Relaxed surfaces of NaCdAsO4 (Pnma)

Miller indices refer to the conventional cell with roughly a = 11.2 Å, b = 6.5 Å, c = 5.2 Å. A slab's termination, or an adsorbate's site, needn't be the most stable one. Unless it was free, the lattice is the bulk crystal's, which may come from another functional.

A (100) slab with H2O added as an adsorbate (8 As, 8 Cd, 2 H, 8 Na and 33 O atoms), relaxed in r2SCAN with the first 18 atoms held:
59
Lattice="5.226 6.5624 0 -5.226 6.5624 0 0 0 25.2843" pbc="T T F"
O -1.587 2.969 6.624
O -1.589 6.868 6.618
O 3.633 6.871 6.616
O -1.585 9.527 6.619
Cd -2.227 4.918 6.689
Cd 3.013 4.917 6.693
As -2.294 8.199 7.43
As 2.931 8.2 7.432
O 1.285 1.638 7.528
O 1.284 8.204 7.535
O -3.732 4.914 8.254
O 1.497 4.916 8.251
Na 0.015 0.077 8.596
Na 0.01 3.198 8.595
Na 0.011 6.636 8.588
Na 0.012 9.757 8.615
O -1.601 8.196 8.996
O 3.627 8.196 8.997
O -1.35 4.916 9.7
O 3.884 4.916 9.705
As -3.024 4.917 9.802
As 2.211 4.915 9.797
O 1.5 3.59 10.6
O -3.726 6.24 10.613
O 1.494 6.235 10.597
O 1.49 10.159 10.604
Cd -2.681 8.2 10.956
Cd 2.525 8.197 10.957
Cd -0.094 4.91 11.792
Cd -0.064 11.474 11.855
O -1.123 2.954 12.173
O -1.106 6.873 12.17
O 4.107 6.861 12.187
O -1.105 9.52 12.177
As -0.413 1.633 12.973
As -0.389 8.195 12.983
O 1.282 8.198 13.033
O 1.263 1.619 13.077
O 0.939 4.87 13.787
O 1.017 11.444 13.849
Na 2.626 3.365 14.109
Na -2.585 6.429 14.074
Na 2.562 6.528 14.221
Na 2.566 9.842 14.376
O -1.103 1.641 14.53
O -1.139 8.183 14.503
O 3.857 4.936 15.231
As 0.367 4.928 15.391
O -1.311 4.953 15.449
As 0.272 11.428 15.391
Cd 0.441 1.616 16.031
O 1.05 6.316 16.08
O 1.062 3.578 16.182
O -4.235 6.191 16.239
O 0.88 10.046 16.187
Cd -0.054 8.145 16.392
H -1.557 6.001 16.731
O -1.615 6.78 17.362
H -2.569 6.87 17.477

A (100) slab with NH3 added as an adsorbate (8 As, 8 Cd, 3 H, 1 N, 8 Na and 32 O atoms), relaxed in r2SCAN with the first 18 atoms held:
60
Lattice="5.226 6.5624 0 -5.226 6.5624 0 0 0 25.2843" pbc="T T F"
O -1.587 2.969 6.624
O -1.589 6.868 6.618
O 3.633 6.871 6.616
O -1.585 9.527 6.619
Cd -2.227 4.918 6.689
Cd 3.013 4.917 6.693
As -2.294 8.199 7.43
As 2.931 8.2 7.432
O 1.285 1.638 7.528
O 1.284 8.204 7.535
O -3.732 4.914 8.254
O 1.497 4.916 8.251
Na 0.015 0.077 8.596
Na 0.01 3.198 8.595
Na 0.011 6.636 8.588
Na 0.012 9.757 8.615
O -1.601 8.196 8.996
O 3.627 8.196 8.997
O -1.347 4.918 9.706
O 3.88 4.918 9.704
As -3.021 4.918 9.802
As 2.207 4.916 9.799
O 1.499 3.592 10.605
O -3.727 6.243 10.608
O 1.49 6.237 10.599
O 1.491 10.161 10.603
Cd -2.683 8.202 10.954
Cd 2.52 8.198 10.955
Cd -0.087 4.916 11.814
Cd -0.075 11.479 11.837
O -1.125 2.958 12.169
O -1.11 6.881 12.168
O 4.106 6.866 12.175
O -1.11 9.528 12.176
As -0.419 1.634 12.967
As -0.397 8.203 12.983
O 1.274 8.196 13.04
O 1.257 1.631 13.087
O 0.95 4.887 13.813
O 1.002 11.454 13.822
Na 2.632 3.4 14.113
Na -2.591 6.43 14.054
Na 2.546 6.539 14.282
Na 2.573 9.856 14.332
O -1.111 1.636 14.523
O -1.153 8.198 14.502
O 3.881 4.952 15.283
As 0.304 4.945 15.395
O -1.359 4.954 15.367
As 0.303 11.448 15.384
Cd 0.456 1.626 15.998
O 0.999 6.312 16.124
O 0.991 3.603 16.228
O -4.179 6.214 16.208
O 0.929 10.071 16.173
Cd -0.048 8.195 16.373
H -2.09 6.481 17.035
N -1.604 7.126 17.669
H -2.304 7.629 18.201
H -1.099 6.539 18.324

A (100) slab with NH3 added as an adsorbate (8 As, 8 Cd, 3 H, 1 N, 8 Na and 32 O atoms), relaxed in r2SCAN with the first 18 atoms held:
60
Lattice="5.226 6.5624 0 -5.226 6.5624 0 0 0 25.2843" pbc="T T F"
O -1.587 2.969 6.624
O -1.589 6.868 6.618
O 3.633 6.871 6.616
O -1.585 9.527 6.619
Cd -2.227 4.918 6.689
Cd 3.013 4.917 6.693
As -2.294 8.199 7.43
As 2.931 8.2 7.432
O 1.285 1.638 7.528
O 1.284 8.204 7.535
O -3.732 4.914 8.254
O 1.497 4.916 8.251
Na 0.015 0.077 8.596
Na 0.01 3.198 8.595
Na 0.011 6.636 8.588
Na 0.012 9.757 8.615
O -1.601 8.196 8.996
O 3.627 8.196 8.997
O -1.347 4.916 9.704
O 3.881 4.916 9.704
As -3.02 4.917 9.801
As 2.208 4.915 9.798
O 1.498 3.591 10.603
O -3.724 6.241 10.612
O 1.491 6.236 10.597
O 1.49 10.159 10.602
Cd -2.682 8.202 10.955
Cd 2.521 8.196 10.956
Cd -0.081 4.914 11.816
Cd -0.073 11.478 11.837
O -1.123 2.957 12.173
O -1.106 6.879 12.167
O 4.105 6.865 12.174
O -1.11 9.527 12.177
As -0.418 1.631 12.968
As -0.395 8.202 12.983
O 1.275 8.2 13.043
O 1.259 1.625 13.087
O 0.964 4.894 13.803
O 1.002 11.452 13.827
Na -2.581 6.42 14.044
Na 2.638 3.4 14.122
Na 2.557 6.532 14.285
Na 2.577 9.85 14.328
O -1.107 1.631 14.526
O -1.154 8.194 14.501
O 3.887 4.948 15.299
O -1.352 4.941 15.351
As 0.311 4.939 15.385
As 0.309 11.441 15.391
Cd 0.474 1.619 15.987
O 0.999 6.306 16.121
O 1.005 3.598 16.212
O -4.171 6.206 16.218
O 0.938 10.061 16.173
Cd -0.049 8.188 16.37
H -2.151 6.513 17.063
N -1.586 7.104 17.682
H -1.046 6.463 18.252
H -2.217 7.605 18.296

A (100) slab (8 As, 8 Cd, 8 Na and 32 O atoms), relaxed in r2SCAN with the first 18 atoms held:
56
Lattice="5.226 6.5624 0 -5.226 6.5624 0 0 0 25.2843" pbc="T T F"
O -1.587 2.969 6.624
O -1.589 6.868 6.618
O 3.633 6.871 6.616
O -1.585 9.527 6.619
Cd -2.227 4.918 6.689
Cd 3.013 4.917 6.693
As -2.294 8.199 7.43
As 2.931 8.2 7.432
O 1.285 1.638 7.528
O 1.284 8.204 7.535
O -3.732 4.914 8.254
O 1.497 4.916 8.251
Na 0.015 0.077 8.596
Na 0.01 3.198 8.595
Na 0.011 6.636 8.588
Na 0.012 9.757 8.615
O -1.601 8.196 8.996
O 3.627 8.196 8.997
O -1.347 4.918 9.707
O 3.879 4.918 9.708
As -3.02 4.918 9.801
As 2.205 4.918 9.8
O 1.493 3.594 10.601
O -3.733 6.242 10.601
O 1.492 6.242 10.598
O 1.495 10.157 10.603
Cd -2.694 8.199 10.958
Cd 2.531 8.198 10.956
Cd -0.081 4.919 11.824
Cd -0.081 11.481 11.826
O -1.118 2.961 12.179
O -1.121 6.875 12.185
O 4.107 6.875 12.18
O -1.119 9.523 12.183
As -0.405 1.638 12.979
As -0.407 8.199 12.983
O 1.269 1.636 13.071
O 1.267 8.198 13.075
O 1.014 4.918 13.785
O 1.015 11.481 13.786
Na -2.602 3.355 14.185
Na 2.628 3.358 14.188
Na -2.597 6.478 14.188
Na 2.625 6.482 14.183
O -1.113 1.638 14.528
O -1.115 8.201 14.532
O -1.326 4.915 15.254
As 0.321 4.917 15.35
O 3.9 4.922 15.254
As 0.321 11.481 15.351
Cd 0.395 1.637 16.091
Cd 0.397 8.199 16.09
O 1.03 3.588 16.161
O -4.198 6.249 16.163
O 1.028 6.248 16.161
O 1.028 10.151 16.162
